Relaxed structures from a DFT study of C on Si's site near the interface of SiO2 on the polar faces of 4H-SiC

They can include metastable forms and reference structures, such as a clean host or a free molecule. Learned potentials proposed many of the starting structures, and made any amorphous part.

A periodic cell (C92H8O63Si119, charge +1, net moment 1 μB), relaxed in r2SCAN:
282
Lattice="11.0972 0 0 -0.4268 11.089 0 -0.8096 0.6209 25.9901" pbc="T T T"
C 4.054 4.622 0.51
C 4.923 1.618 0.646
C 3.167 7.61 0.633
C 7.955 1.024 0.734
C 0.966 5.287 0.726
C 6.153 6.847 0.703
C 8.272 9.011 0.699
C 10.846 0.096 0.757
C 1.879 2.368 0.758
C 10.007 3.036 0.782
C 7.026 3.873 0.778
C 9.179 6.051 0.812
C 0.18 8.273 0.803
C 5.299 9.799 0.785
C 2.311 10.542 0.76
Si 3.619 2.884 1.229
Si 2.747 5.84 1.171
Si 6.587 2.157 1.339
Si 5.732 5.115 1.292
Si 7.849 7.306 1.345
Si 4.875 8.069 1.335
Si 1.892 8.8 1.344
Si 7.029 10.302 1.267
Si 1.454 0.645 1.372
Si 0.598 3.564 1.377
Si 8.732 4.301 1.383
Si -0.23 6.57 1.43
Si 9.979 9.485 1.367
Si 4.027 11.025 1.357
Si 9.629 1.348 1.485
C 2.739 5.831 3.138
C 6.585 2.13 3.23
C 3.613 2.884 3.163
C 5.722 5.097 3.2
C 7.874 7.301 3.234
C 4.879 8.054 3.229
C 1.899 8.784 3.243
C 7.029 10.287 3.197
C 4.028 11.016 3.242
C 1.464 0.654 3.258
C 9.598 1.37 3.323
C 0.611 3.596 3.263
C 8.728 4.34 3.263
C -0.23 6.556 3.288
C 9.998 9.507 3.254
Si 5.304 3.37 3.836
Si 2.333 4.111 3.819
Si 4.438 6.324 3.826
Si 6.596 8.544 3.847
Si 6.165 0.406 3.854
Si 3.181 1.163 3.85
Si 0.205 1.881 3.912
Si 8.29 2.61 3.871
Si 10.437 4.831 3.887
Si 7.432 5.58 3.85
Si 1.478 7.054 3.864
Si 9.577 7.792 3.874
Si 3.604 9.287 3.867
Si 0.616 10.013 3.874
Si 8.722 10.734 3.888
C 5.309 3.365 5.743
C 2.333 4.113 5.736
C 4.438 6.326 5.737
C 6.165 0.387 5.751
C 3.183 1.159 5.758
C 0.195 1.888 5.792
C 8.285 2.599 5.753
C 10.427 4.84 5.779
C 7.439 5.581 5.755
C 1.452 7.053 5.787
C 9.583 7.808 5.76
C 6.61 8.524 5.775
C 3.607 9.277 5.769
C 0.623 10.021 5.774
C 8.722 10.739 5.773
Si 8.714 4.335 6.348
Si 1.481 0.663 6.397
Si 9.575 1.378 6.374
Si 6.575 2.111 6.366
Si 3.607 2.881 6.381
Si 0.631 3.62 6.376
Si 5.719 5.097 6.357
Si 2.74 5.83 6.389
Si -0.281 6.57 6.397
Si 7.913 7.289 6.389
Si 4.891 8.041 6.38
Si 1.9 8.783 6.389
Si 10.014 9.531 6.386
Si 7.017 10.254 6.39
Si 4.031 11.005 6.387
C 9.575 1.361 8.249
C 8.66 4.12 8.18
C 5.716 5.107 8.243
C 1.482 0.674 8.291
C 6.557 2.084 8.252
C 3.608 2.885 8.284
C 0.629 3.634 8.257
C 2.703 5.846 8.29
C -0.444 6.576 8.34
C 8.06 7.217 8.331
C 4.929 8.034 8.277
C 1.905 8.776 8.282
C 10.023 9.547 8.278
C 7.019 10.248 8.284
C 4.029 10.997 8.287
Si 10.048 3.07 8.846
Si 6.944 3.822 8.831
Si 7.873 0.903 8.914
Si 4.864 1.634 8.94
Si 1.909 2.408 8.927
Si 4.006 4.611 8.924
Si 0.985 5.347 8.948
Si 6.217 6.796 8.924
Si 3.199 7.552 8.928
Si 0.193 8.342 8.927
Si 8.333 9.076 8.928
Si 5.311 9.768 8.929
Si 2.327 10.52 8.922
Si -0.652 11.273 8.909
C 9.27 6.547 8.979
C 9.186 6.221 10.446
C 10.056 3.109 10.696
C 6.975 3.864 10.671
C 7.877 0.937 10.819
C 1.907 2.422 10.832
C 4.033 4.62 10.827
C 1.052 5.35 10.835
C 6.163 6.837 10.8
C 3.193 7.577 10.83
C 0.202 8.325 10.796
C 8.301 9.076 10.801
C 5.311 9.792 10.83
C 2.329 10.537 10.807
C -0.665 11.292 10.797
C 4.877 1.66 10.866
Si 8.735 4.393 10.995
Si 1.475 0.69 11.419
Si 9.585 1.442 11.45
Si 6.602 2.178 11.444
Si 5.764 5.1 11.397
Si -0.238 6.586 11.375
Si 7.87 7.332 11.366
Si 1.908 8.819 11.434
Si 10.019 9.571 11.415
Si 7.015 10.303 11.449
Si 3.6 2.911 11.51
Si 0.604 3.629 11.466
Si 2.768 5.854 11.47
Si 4.898 8.074 11.477
Si 4.023 11.011 11.489
C 8.756 4.435 12.734
C 1.478 0.699 13.273
C 5.816 5.101 13.268
C -0.293 6.566 13.266
C 7.912 7.299 13.254
C 1.881 8.818 13.303
C 10.019 9.59 13.273
C 7.022 10.306 13.33
C 9.584 1.486 13.417
C 6.626 2.208 13.366
C 0.564 3.648 13.408
C 2.783 5.877 13.37
C 4.922 8.073 13.412
C 4.023 11.002 13.407
C 3.585 2.94 13.469
Si 8.362 2.932 13.81
Si 10.197 4.827 13.815
Si 7.637 5.473 13.763
Si 9.598 7.846 13.842
Si 4.557 6.319 13.936
Si 1.418 7.094 13.895
Si 0.622 10.07 13.901
Si 8.726 10.809 13.939
Si 6.173 0.457 13.97
Si 3.165 1.167 13.976
Si 0.226 1.897 14.002
Si 5.353 3.435 13.97
Si 6.665 8.552 13.959
Si 3.561 9.237 14.049
Si 2.247 4.213 14.056
C 8.717 4.433 15.078
H 1.214 7.148 15.339
O 9.542 7.964 15.47
O 0.67 10.234 15.544
O 6.059 0.471 15.58
O 2.955 1.048 15.604
O 5.527 3.644 15.597
O 4.803 6.18 15.559
O 7.002 8.57 15.585
O 8.734 10.54 15.566
O 0.427 1.68 15.658
O 1.983 4.491 15.667
O 3.325 8.957 15.659
Si 8.494 9.025 16.136
Si 1.53 0.567 16.24
H 8.689 4.44 16.164
Si 5.191 4.929 16.532
H 10.4 1.771 17.119
Si 2.395 5.144 17.108
O 2.438 6.761 17.08
Si 3.075 8.258 17.123
Si 6.224 0.761 17.151
O 7.449 1.798 17.317
O 3.879 4.579 17.404
O 6.28 5.299 17.658
O 8.765 8.968 17.699
O 1.649 0.432 17.837
O 4.884 1.455 17.757
O 4.538 8.187 17.791
O 6.088 10.405 17.84
O 10.008 1.526 17.968
O 2.081 9.118 18.066
O 1.501 4.595 18.336
Si 8.602 2.164 18.393
O 8.73 3.788 18.503
Si 5.584 9.077 18.631
O 8.96 6.492 18.691
Si 8.397 7.996 18.937
Si 1.476 10.338 18.95
O 6.784 8.072 19.031
Si 4.559 2.226 19.153
O 2.997 2.616 19.278
Si 5.892 5.051 19.258
O 5.498 3.494 19.402
Si 8.713 5.087 19.477
Si 1.884 3.712 19.661
H 4.838 5.943 19.73
O 0.063 10.031 19.657
O 8.145 1.469 19.783
O 4.867 9.579 19.973
O 7.24 5.242 20.133
O 0.531 3.001 20.199
O 2.511 10.677 20.169
O 4.968 1.181 20.308
O 9.046 8.599 20.272
O 9.811 4.876 20.636
Si 4.063 10.777 20.674
Si 10.087 9.704 20.822
O 2.435 4.662 20.884
Si 8.662 1.178 21.282
Si -0.515 3.609 21.294
O 9.246 10.997 21.312
O 9.519 2.486 21.73
O 1.051 6.71 21.757
O -0.24 9.033 22.082
O 7.348 0.938 22.222
Si 1.648 5.258 22.178
O 4.52 10.666 22.226
O 0.407 4.228 22.499
Si 0.187 7.643 22.759
Si 5.621 11.52 23.072
O 9.961 6.794 23.204
O 2.526 5.52 23.515
O 5.217 1.562 23.843
O 8.829 4.452 24.101
O 1.128 7.917 24.058
O 4.088 3.689 24.226
O 9.765 2.02 24.315
O 5.08 5.971 24.321
O 3.93 8.162 24.273
O 6.673 8.231 24.282
O 2.395 10.104 24.342
O 8.705 10.36 24.332
O 6.156 10.642 24.308
O -0.004 11.216 24.333
O 2.61 1.57 24.37
Si 9.589 5.869 24.468
Si 3.671 5.169 24.608
Si 4.064 2.193 24.749
Si 5.317 7.497 24.821
Si 2.437 8.547 24.768
Si 7.311 9.657 24.831
Si 1.495 11.302 24.903
Si 9.629 11.611 24.879
Si 8.795 3.11 25.04
O 7.445 2.124 25.326
O -0.095 5.651 25.287
O 8.55 6.755 25.356
H 0.988 3.001 25.653
H 6.247 4.486 25.673
H -0.643 8.846 25.698
H 4.457 10.427 25.682

A periodic cell (C92H8O63Si119, charge +1, net moment 1 μB), relaxed in r2SCAN:
282
Lattice="11.0972 0 0 -0.4268 11.089 0 -0.8096 0.6209 25.9901" pbc="T T T"
C 4.054 4.64 0.507
C 3.162 7.629 0.627
C 7.954 1.046 0.737
C 4.928 1.638 0.651
C 0.964 5.305 0.725
C 6.151 6.868 0.701
C 8.269 9.032 0.703
C 10.842 0.117 0.766
C 1.88 2.385 0.756
C 10.006 3.056 0.785
C 7.025 3.895 0.779
C 9.177 6.072 0.812
C 0.176 8.295 0.803
C 5.296 9.82 0.782
C 2.311 10.562 0.76
Si 3.621 2.902 1.228
Si 2.746 5.858 1.166
Si 6.591 2.181 1.349
Si 5.731 5.136 1.29
Si 7.846 7.326 1.347
Si 4.869 8.089 1.327
Si 1.889 8.82 1.341
Si 7.026 10.327 1.264
Si 1.453 0.664 1.374
Si 0.599 3.582 1.375
Si 8.731 4.322 1.384
Si -0.232 6.59 1.429
Si 9.975 9.504 1.374
Si 4.027 11.046 1.359
Si 9.625 1.371 1.494
C 2.739 5.85 3.133
C 6.593 2.161 3.244
C 3.615 2.903 3.162
C 5.722 5.119 3.198
C 7.868 7.325 3.237
C 4.868 8.078 3.217
C 1.895 8.804 3.239
C 7.026 10.32 3.191
C 4.029 11.04 3.244
C 1.462 0.672 3.259
C 9.592 1.398 3.337
C 0.614 3.612 3.259
C 8.73 4.365 3.262
C -0.231 6.576 3.288
C 9.992 9.526 3.262
Si 5.303 3.393 3.839
Si 2.336 4.129 3.814
Si 7.432 5.6 3.849
Si 4.439 6.347 3.82
Si 6.581 8.58 3.826
Si 6.165 0.438 3.859
Si 3.179 1.183 3.85
Si 0.206 1.899 3.913
Si 8.296 2.651 3.9
Si 10.441 4.847 3.878
Si 1.479 7.073 3.86
Si 9.575 7.808 3.884
Si 3.596 9.311 3.863
Si 0.611 10.031 3.876
Si 8.718 10.758 3.894
C 5.309 3.39 5.744
C 2.341 4.127 5.732
C 4.442 6.35 5.731
C 6.574 8.581 5.732
C 6.165 0.434 5.758
C 3.179 1.178 5.758
C 0.199 1.899 5.793
C 8.303 2.668 5.804
C 10.447 4.845 5.76
C 7.438 5.605 5.753
C 1.458 7.067 5.782
C 9.575 7.809 5.778
C 3.59 9.308 5.764
C 0.612 10.033 5.774
C 8.717 10.766 5.781
Si 7.856 7.335 6.35
Si 1.479 0.67 6.397
Si 9.578 1.409 6.383
Si 6.587 2.158 6.381
Si 3.612 2.896 6.381
Si 0.645 3.624 6.369
Si 8.75 4.411 6.391
Si 5.721 5.119 6.355
Si 2.75 5.845 6.379
Si -0.265 6.553 6.392
Si 4.87 8.075 6.367
Si 1.887 8.796 6.393
Si 10.003 9.539 6.393
Si 7.007 10.292 6.391
Si 4.03 11.033 6.387
C 5.72 5.125 8.242
C 7.731 7.458 8.194
C 1.478 0.668 8.291
C 9.575 1.415 8.259
C 6.609 2.175 8.266
C 3.618 2.889 8.285
C 0.661 3.617 8.255
C 8.833 4.558 8.321
C 2.739 5.846 8.281
C -0.401 6.484 8.328
C 4.858 8.078 8.265
C 1.862 8.77 8.286
C 10.002 9.54 8.279
C 7.002 10.309 8.285
C 4.029 11.029 8.288
Si 7.876 0.941 8.922
Si 4.893 1.667 8.945
Si 1.926 2.389 8.93
Si 10.085 3.105 8.871
Si 7.013 3.919 8.865
Si 4.028 4.605 8.925
Si 1.062 5.307 8.933
C 9.451 5.846 8.948
Si 6.13 6.836 8.891
Si 3.167 7.567 8.923
Si 0.142 8.276 8.928
Si 8.295 9.078 8.902
Si 5.301 9.793 8.923
Si 2.319 10.514 8.921
Si -0.659 11.273 8.913
C 9.22 6.04 10.433
C 10.065 3.078 10.716
C 6.976 3.842 10.701
C 7.883 0.921 10.828
C 1.913 2.406 10.835
C 4.042 4.607 10.829
C 1.067 5.329 10.822
C 6.168 6.82 10.774
C 3.194 7.564 10.826
C 0.193 8.295 10.8
C 8.309 9.043 10.784
C 5.312 9.782 10.825
C 2.328 10.52 10.807
C -0.662 11.271 10.801
C 4.882 1.648 10.871
Si 8.727 4.325 11.072
Si 7.895 7.288 11.307
Si 1.477 0.672 11.421
Si 5.77 5.09 11.404
Si -0.238 6.559 11.368
Si 1.902 8.8 11.431
Si 10.019 9.547 11.407
Si 7.021 10.277 11.442
Si 9.592 1.413 11.464
Si 6.602 2.155 11.461
Si 3.606 2.898 11.514
Si 0.612 3.613 11.477
Si 2.776 5.842 11.469
Si 4.904 8.061 11.469
Si 4.023 10.995 11.487
C 8.757 4.372 12.795
C 7.929 7.259 13.213
C 1.482 0.677 13.274
C 5.821 5.082 13.276
C -0.287 6.531 13.26
C 1.883 8.796 13.301
C 10.023 9.563 13.267
C 7.028 10.279 13.323
C 9.589 1.456 13.435
C 6.627 2.18 13.386
C 0.571 3.625 13.418
C 2.788 5.857 13.369
C 4.927 8.051 13.402
C 4.025 10.979 13.405
C 3.59 2.92 13.473
Si 10.205 4.798 13.844
Si 7.643 5.445 13.781
Si 9.605 7.815 13.825
Si 8.363 2.892 13.863
Si 4.56 6.3 13.937
Si 1.42 7.07 13.891
Si 6.676 8.518 13.932
Si 0.624 10.046 13.9
Si 8.732 10.776 13.94
Si 6.175 0.426 13.973
Si 3.17 1.145 13.976
Si 0.232 1.872 14.008
Si 5.355 3.414 13.978
Si 3.565 9.214 14.044
Si 2.254 4.193 14.06
C 8.725 4.417 15.124
H 1.215 7.123 15.335
O 9.546 7.925 15.455
O 0.672 10.213 15.544
O 6.062 0.428 15.584
O 2.963 1.023 15.604
O 5.524 3.63 15.605
O 4.8 6.166 15.561
O 7.01 8.52 15.558
O 8.733 10.5 15.565
O 0.436 1.66 15.664
O 1.992 4.474 15.671
O 3.331 8.932 15.655
Si 8.495 8.982 16.124
Si 1.537 0.545 16.24
H 8.7 4.447 16.211
Si 5.192 4.918 16.537
H 10.409 1.754 17.127
Si 2.398 5.129 17.112
O 2.436 6.746 17.083
Si 3.079 8.239 17.122
Si 6.228 0.732 17.153
O 7.453 1.771 17.311
O 3.882 4.569 17.413
O 6.283 5.287 17.661
O 8.758 8.928 17.687
O 4.888 1.43 17.755
O 4.541 8.167 17.792
O 6.093 10.38 17.85
O 1.231 11.505 17.837
O 10.01 1.504 17.971
O 2.089 9.104 18.064
O 1.502 4.576 18.338
Si 8.601 2.143 18.39
O 8.728 3.766 18.502
Si 5.585 9.053 18.639
O 8.959 6.466 18.691
Si 8.396 7.969 18.936
Si 1.482 10.322 18.95
O 6.784 8.048 19.042
Si 4.564 2.204 19.15
O 3.004 2.601 19.279
Si 5.896 5.03 19.26
O 5.508 3.47 19.395
Si 8.714 5.063 19.479
O 0.064 10.018 19.648
Si 1.889 3.695 19.663
H 4.84 5.917 19.739
O 8.14 1.453 19.781
O 4.865 9.555 19.98
O 7.242 5.218 20.138
O 0.539 2.98 20.203
O 2.512 10.658 20.173
O 4.972 1.16 20.305
O 9.054 8.579 20.264
O 9.815 4.854 20.634
Si 4.064 10.758 20.678
Si 10.088 9.691 20.813
O 2.437 4.649 20.884
Si 8.661 1.163 21.279
Si -0.509 3.589 21.295
O 9.239 10.978 21.303
O 9.524 2.466 21.728
O 1.05 6.699 21.754
O -0.233 9.03 22.073
O 7.347 0.931 22.22
Si 1.648 5.248 22.177
O 4.522 10.656 22.23
O 0.41 4.215 22.499
Si 0.191 7.641 22.754
Si 5.618 11.522 23.071
O 9.961 6.8 23.201
O 2.526 5.515 23.513
O 5.211 1.568 23.832
O 1.136 7.92 24.049
O 8.822 4.469 24.104
O 4.112 3.706 24.233
O 9.757 2.039 24.321
O 5.078 5.995 24.317
O 3.931 8.187 24.272
O 6.675 8.25 24.282
O 2.382 10.122 24.337
O 8.705 10.38 24.337
O 6.155 10.659 24.318
O -0.007 11.245 24.338
O 2.614 1.592 24.376
Si 9.585 5.885 24.469
Si 3.675 5.182 24.606
Si 4.072 2.208 24.751
Si 5.316 7.519 24.819
Si 2.434 8.565 24.763
Si 7.312 9.675 24.836
Si 1.493 11.324 24.904
Si 9.625 11.633 24.887
Si 8.788 3.129 25.044
O 7.435 2.15 25.331
O -0.099 5.667 25.287
O 8.549 6.776 25.356
H 0.99 3.016 25.651
H 6.245 4.501 25.675
H -0.652 8.87 25.698
H 4.454 10.452 25.68

A periodic cell (C92H8O63Si119, charge +2), relaxed in r2SCAN:
282
Lattice="11.0972 0 0 -0.4268 11.089 0 -0.8096 0.6209 25.9901" pbc="T T T"
C 4.049 4.613 0.505
C 4.922 1.611 0.648
C 3.164 7.601 0.631
C 7.953 1.016 0.734
C 0.963 5.278 0.719
C 6.149 6.839 0.699
C 8.268 9.004 0.695
C 10.843 0.089 0.757
C 1.878 2.356 0.753
C 10.005 3.026 0.779
C 7.021 3.863 0.774
C 9.175 6.043 0.806
C 0.177 8.266 0.802
C 5.297 9.79 0.784
C 2.311 10.533 0.759
Si 3.617 2.875 1.223
Si 2.744 5.831 1.161
Si 6.586 2.148 1.339
Si 5.725 5.105 1.28
Si 7.844 7.298 1.335
Si 4.871 8.06 1.328
Si 1.889 8.792 1.338
Si 7.027 10.294 1.261
Si 1.451 0.635 1.367
Si 0.598 3.553 1.365
Si 8.729 4.291 1.37
Si -0.234 6.562 1.42
Si 9.975 9.477 1.362
Si 4.025 11.017 1.355
Si 9.626 1.341 1.484
C 2.736 5.818 3.132
C 6.587 2.121 3.239
C 3.609 2.871 3.161
C 5.714 5.084 3.192
C 7.867 7.291 3.229
C 4.872 8.044 3.226
C 1.896 8.774 3.24
C 7.026 10.279 3.198
C 4.027 11.005 3.245
C 1.46 0.641 3.257
C 9.592 1.363 3.33
C 0.611 3.581 3.254
C 8.725 4.33 3.255
C -0.233 6.545 3.284
C 9.992 9.497 3.255
Si 3.177 1.15 3.847
Si 5.298 3.357 3.83
Si 2.332 4.098 3.81
Si 7.422 5.566 3.826
Si 4.433 6.313 3.817
Si 1.478 7.043 3.848
Si 6.588 8.537 3.832
Si 6.163 0.397 3.856
Si 0.204 1.868 3.906
Si 8.29 2.609 3.876
Si 10.438 4.814 3.863
Si 9.573 7.782 3.863
Si 3.598 9.276 3.865
Si 0.612 10 3.871
Si 8.718 10.725 3.889
C 5.303 3.349 5.741
C 2.332 4.097 5.733
C 7.422 5.564 5.733
C 4.43 6.313 5.734
C 6.168 0.38 5.761
C 3.179 1.141 5.759
C 0.195 1.871 5.791
C 8.29 2.615 5.783
C 10.432 4.817 5.756
C 1.458 7.04 5.777
C 9.573 7.786 5.762
C 6.593 8.519 5.766
C 3.598 9.265 5.773
C 0.614 10.002 5.776
C 8.718 10.731 5.78
Si 8.718 4.353 6.321
Si 5.702 5.08 6.346
Si -0.265 6.541 6.339
Si 7.877 7.272 6.329
Si 1.477 0.641 6.394
Si 9.576 1.374 6.374
Si 6.575 2.107 6.366
Si 3.602 2.862 6.376
Si 0.636 3.597 6.366
Si 2.737 5.812 6.386
Si 4.877 8.028 6.378
Si 1.891 8.767 6.395
Si 10.006 9.515 6.389
Si 7.016 10.241 6.396
Si 4.03 10.992 6.387
C 5.687 5.086 8.242
C 1.474 0.646 8.291
C 9.564 1.406 8.254
C 6.599 2.114 8.255
C 3.605 2.861 8.282
C 0.644 3.601 8.257
C 8.77 4.56 8.276
C 2.69 5.825 8.292
C -0.492 6.478 8.315
C 8.045 7.111 8.304
C 4.919 8.014 8.279
C 1.869 8.736 8.292
C 10.006 9.527 8.284
C 7.032 10.204 8.294
C 4.032 10.984 8.291
C 9.139 6.053 8.427
Si 10.052 3.126 8.832
Si 6.971 3.876 8.815
Si 7.878 0.878 8.904
Si 4.875 1.631 8.932
Si 1.91 2.372 8.923
Si 3.987 4.586 8.92
Si 0.97 5.313 8.934
Si 6.203 6.762 8.907
Si 3.183 7.532 8.93
Si 0.126 8.258 8.922
Si 8.341 8.969 8.921
Si 5.312 9.746 8.928
Si 2.314 10.487 8.92
Si -0.666 11.262 8.906
C 10.05 3.052 10.708
C 6.954 3.811 10.677
C 7.873 0.894 10.816
C 1.9 2.402 10.829
C 4.026 4.602 10.826
C 1.033 5.34 10.846
C 6.176 6.82 10.803
C 3.19 7.56 10.835
C 0.175 8.269 10.813
C 8.301 9.01 10.816
C 5.305 9.772 10.833
C 2.316 10.512 10.809
C -0.668 11.251 10.801
C 4.862 1.635 10.865
Si 8.692 4.22 10.996
C 9.129 5.972 11.241
Si 1.472 0.67 11.418
Si 9.584 1.383 11.423
Si 6.583 2.123 11.415
Si 5.753 5.09 11.386
Si 1.894 8.793 11.438
Si 10.012 9.528 11.422
Si 7.011 10.258 11.45
Si 3.593 2.898 11.509
Si 0.608 3.615 11.463
Si 2.762 5.845 11.475
Si -0.224 6.567 11.513
Si 7.853 7.312 11.495
Si 4.897 8.059 11.485
Si 4.011 10.986 11.486
C 8.908 5.03 12.551
C 1.475 0.704 13.272
C 6.622 2.207 13.35
C 5.822 5.101 13.251
C 1.891 8.837 13.309
C 10.019 9.591 13.288
C 7.013 10.316 13.339
C 9.586 1.483 13.408
C 0.563 3.65 13.397
C 2.796 5.885 13.378
C -0.205 6.623 13.425
C 7.861 7.38 13.393
C 4.918 8.084 13.43
C 4.019 11.007 13.407
C 3.588 2.943 13.475
Si 7.612 5.545 13.736
Si 10.257 4.883 13.791
Si 8.311 2.742 13.898
Si 4.564 6.325 13.938
Si 9.601 7.871 13.93
Si 0.626 10.076 13.909
Si 8.721 10.79 13.942
Si 6.158 0.441 13.973
Si 3.163 1.171 13.983
Si 0.241 1.906 14.007
Si 5.35 3.45 13.967
Si 1.485 7.137 13.98
Si 6.634 8.598 14.048
Si 2.249 4.23 14.064
Si 3.559 9.247 14.061
C 8.697 4.334 14.863
H 1.384 7.231 15.424
O 0.666 10.243 15.549
O 6.063 0.505 15.578
O 2.954 1.05 15.608
O 5.58 3.651 15.584
O 4.823 6.169 15.554
O 9.517 8.02 15.55
O 8.736 10.592 15.574
O 0.432 1.691 15.657
O 1.959 4.521 15.666
O 6.961 8.678 15.673
O 3.335 8.971 15.67
H 8.635 4.245 15.95
Si 8.472 9.097 16.199
Si 1.53 0.57 16.252
Si 5.202 4.92 16.535
Si 2.405 5.143 17.119
O 2.49 6.757 17.131
Si 3.092 8.271 17.144
Si 6.236 0.795 17.157
H 10.451 1.832 17.169
O 7.484 1.818 17.284
O 3.881 4.535 17.37
O 4.908 1.515 17.747
O 6.283 5.3 17.658
O 1.645 0.44 17.845
O 4.562 8.218 17.788
O 8.766 9.057 17.757
O 6.089 10.448 17.86
O 10.025 1.551 17.988
O 2.087 9.13 18.071
O 1.507 4.587 18.337
Si 8.614 2.197 18.39
O 8.737 3.825 18.455
Si 5.595 9.106 18.643
O 8.969 6.534 18.672
Si 8.406 8.031 18.962
O 6.793 8.099 19.04
Si 1.477 10.345 18.963
Si 4.57 2.249 19.162
O 3.005 2.623 19.288
Si 5.905 5.073 19.268
O 5.498 3.522 19.429
Si 8.732 5.118 19.448
Si 1.889 3.715 19.672
H 4.854 5.976 19.723
O 0.065 10.033 19.668
O 8.137 1.512 19.776
O 4.867 9.587 19.983
O 7.265 5.265 20.12
O 0.539 2.998 20.206
O 2.513 10.694 20.174
O 4.985 1.185 20.292
O 9.052 8.603 20.31
O 9.834 4.889 20.597
Si 4.065 10.791 20.679
Si 10.089 9.722 20.84
O 2.433 4.678 20.883
Si 8.658 1.204 21.277
Si -0.513 3.624 21.287
O 9.245 11.024 21.299
O 9.51 2.514 21.725
O 1.049 6.732 21.755
O -0.24 9.058 22.104
O 7.347 0.953 22.216
Si 1.644 5.278 22.175
O 4.515 10.687 22.23
O 0.4 4.25 22.493
Si 0.18 7.655 22.763
Si 5.626 11.53 23.073
O 9.957 6.796 23.2
O 2.524 5.533 23.512
O 5.229 1.571 23.853
O 8.824 4.447 24.101
O 1.117 7.913 24.069
O 4.069 3.684 24.221
O 9.761 2.012 24.309
O 5.08 5.961 24.321
O 3.926 8.152 24.27
O 6.67 8.225 24.28
O 2.395 10.096 24.34
O 8.707 10.35 24.331
O 6.16 10.64 24.302
O -0.005 11.211 24.335
O 2.613 1.56 24.37
Si 9.587 5.865 24.46
Si 3.665 5.166 24.6
Si 4.062 2.189 24.748
Si 5.315 7.489 24.814
Si 2.434 8.539 24.765
Si 7.309 9.651 24.824
Si 1.496 11.293 24.899
Si 9.627 11.604 24.875
Si 8.793 3.102 25.034
O 7.445 2.113 25.329
O -0.1 5.639 25.282
O 8.551 6.754 25.352
H 0.99 2.986 25.646
H 6.239 4.469 25.669
H -0.646 8.841 25.696
H 4.456 10.42 25.68
